Relaxed structures from a DFT study of a free-standing (110) film of 4 cation layers cut from α-PbO2-type (Pbcn) SnO2; indexed on a 4.7 × 5.7 × 5.2 Å cell, bare

They can include metastable forms, forms that only their symmetry keeps from distorting, and reference structures, such as a clean host or a free molecule. Many lattices were held, and may come from another functional. Learned potentials proposed many of the starting structures, and made any amorphous part.

A film (32 O and 16 Sn atoms), relaxed in r2SCAN+rVV10:
48
Lattice="5.2296 0 0 0 7.4267 0 0 0 27.4" pbc="T T F"
O 0.302 0.024 7.018
O 2.305 3.737 7.019
O 4.833 2.813 7.702
O 3.004 6.526 7.702
Sn 3.999 0.959 7.788
Sn 3.838 4.673 7.788
O 2.231 1.404 8.641
O 0.376 5.117 8.641
Sn 1.329 3.235 8.745
Sn 1.278 6.949 8.745
O 4.842 0.466 9.569
O 2.995 4.179 9.569
O 0.427 3.018 10.6
O 2.18 6.731 10.6
Sn 3.901 0.206 11.325
Sn 3.936 3.919 11.325
O 3.03 2.031 11.437
O 4.807 5.744 11.437
O 0.409 0.651 12.348
O 2.199 4.365 12.348
Sn 1.306 2.467 12.452
Sn 1.302 6.18 12.452
O 4.829 3.397 13.125
O 3.009 7.11 13.125
O 2.215 2.254 14.275
O 0.394 5.967 14.275
Sn 3.921 3.184 14.948
Sn 3.918 6.897 14.948
O 4.815 1.286 15.052
O 3.024 4.999 15.052
O 0.417 3.62 15.963
O 2.193 7.333 15.963
Sn 1.323 1.732 16.074
Sn 1.287 5.445 16.074
O 3.043 2.632 16.8
O 4.797 6.346 16.8
O 0.382 1.47 17.831
O 2.229 5.184 17.831
Sn 3.945 2.414 18.655
Sn 3.895 6.127 18.655
O 2.993 0.532 18.759
O 4.848 4.246 18.759
Sn 1.225 0.977 19.612
Sn 1.386 4.69 19.612
O 2.22 2.837 19.698
O 0.391 6.55 19.698
O 4.922 1.912 20.382
O 2.919 5.625 20.381
